Relaxed crystal structures

Ba2SrIrO6 (Fm-3m), relaxed in r2SCAN:
{"group": "Fm-3m", "cell": {"a": 8.567}, "sites": [["Ba", "8c", 0.25, 0.25, 0.25], ["Sr", "4a", 0, 0, 0], ["Ir", "4b", 0.5, 0.5, 0.5], ["O", "24e", 0.2758, 0, 0]]}

Ba2ReTcO6 (P4/mmm), relaxed in r2SCAN:
{"group": "P4/mmm", "cell": {"a": 5.707, "c": 4.039}, "sites": [["Ba", "2e", 0, 0.5, 0.5], ["Tc", "1a", 0, 0, 0], ["Re", "1c", 0.5, 0.5, 0], ["O", "4j", 0.2509, 0.2509, 0], ["O", "1b", 0, 0, 0.5], ["O", "1d", 0.5, 0.5, 0.5]]}
